Relaxed surfaces of KNiSbO4 (C2)

Miller indices refer to the conventional cell with roughly a = 12.9 Å, b = 6.1 Å, c = 5.3 Å, beta = 105.9°. A slab's termination, or an adsorbate's site, needn't be the most stable one. Unless it was free, the lattice is the bulk crystal's, which may come from another functional.

A (100) slab (8 K, 8 Ni, 32 O and 8 Sb atoms), relaxed in r2SCAN+U:
56
Lattice="5.2737 0 0 0 12.2554 0 0 0 28.3623" pbc="T T F"
K 0.775 2.193 8.17
K 0.775 8.321 8.171
O 2.561 2.117 9.95
O 2.561 8.244 9.95
O 5.159 0.583 9.984
O 5.224 3.75 9.963
O 2.515 5.344 9.955
O 5.159 6.711 9.984
O 5.224 9.878 9.963
O 2.515 11.472 9.955
Sb 3.408 0.716 11.007
Ni 3.414 3.684 10.959
Sb 0.79 5.173 10.994
Sb 3.408 6.844 11.008
Ni 3.414 9.812 10.959
Sb 0.79 11.3 10.993
Ni 0.778 2.218 11.128
Ni 0.778 8.346 11.128
O 4.327 5.335 12.048
O 4.327 11.463 12.047
O 1.681 0.553 12.065
O 4.23 2.117 12.098
O 1.637 3.792 12.074
O 1.681 6.681 12.065
O 4.229 8.245 12.098
O 1.637 9.92 12.074
K 3.288 3.818 14.119
K 3.288 9.946 14.119
K 0.131 0.753 14.256
K 0.131 6.881 14.256
O 1.782 0.723 16.302
O 4.366 2.267 16.328
O 1.739 3.612 16.31
O 4.464 5.176 16.278
O 1.782 6.85 16.302
O 4.366 8.394 16.328
O 1.739 9.739 16.311
O 4.464 11.304 16.278
Ni 2.641 5.276 17.248
Ni 2.641 11.404 17.248
Ni 0.005 0.615 17.416
Sb 2.63 2.104 17.381
Sb 0.012 3.775 17.368
Ni 0.005 6.743 17.417
Sb 2.63 8.231 17.382
Sb 0.012 9.903 17.368
O 3.469 0.681 18.413
O 0.904 2.275 18.42
O 3.533 3.642 18.391
O 0.858 5.175 18.426
O 3.469 6.809 18.413
O 0.904 8.402 18.42
O 3.533 9.769 18.392
O 0.858 11.303 18.426
K 2.645 5.252 20.205
K 2.645 11.38 20.205

A (100) slab (8 K, 8 Ni, 32 O and 8 Sb atoms), relaxed in r2SCAN+U:
56
Lattice="5.2737 0 0 0 12.2554 0 0 0 28.1841" pbc="T T F"
K 0.004 0.718 8.049
K 0.004 6.846 8.049
O 1.781 0.811 9.839
O 1.781 6.939 9.839
O 4.394 2.353 9.861
O 1.732 3.723 9.86
O 4.451 5.308 9.857
O 4.394 8.48 9.861
O 1.732 9.85 9.86
O 4.451 11.436 9.857
Sb 2.64 2.213 10.884
Sb 0.008 3.888 10.899
Ni 2.637 5.379 10.891
Sb 2.64 8.341 10.884
Sb 0.008 10.016 10.899
Ni 2.637 11.506 10.891
Ni 0.005 0.718 10.98
Ni 0.005 6.846 10.98
O 3.543 3.722 11.922
O 3.543 9.85 11.922
O 3.468 0.815 11.959
O 0.914 2.381 11.971
O 0.841 5.275 12
O 3.468 6.942 11.959
O 0.914 8.508 11.971
O 0.841 11.403 12
K 5.096 0.923 14.071
K 2.036 3.99 14.117
K 5.096 7.051 14.071
K 2.036 10.118 14.117
O 1.017 2.223 16.188
O 3.666 3.892 16.228
O 0.947 5.455 16.217
O 1.017 8.35 16.188
O 3.666 10.02 16.228
O 0.947 11.583 16.217
O 3.59 0.671 16.265
O 3.59 6.799 16.265
Ni 1.854 3.794 17.207
Ni 1.854 9.921 17.207
Sb 1.851 0.835 17.287
Ni 4.495 2.326 17.296
Sb 4.493 5.289 17.305
Sb 1.851 6.963 17.287
Ni 4.495 8.454 17.296
Sb 4.493 11.417 17.305
O 0.126 0.672 18.327
O 2.681 2.255 18.331
O 0.079 3.886 18.348
O 2.74 5.429 18.328
O 0.126 6.799 18.327
O 2.681 8.382 18.331
O 0.079 10.014 18.348
O 2.74 11.556 18.328
K 1.857 3.795 20.138
K 1.857 9.923 20.138
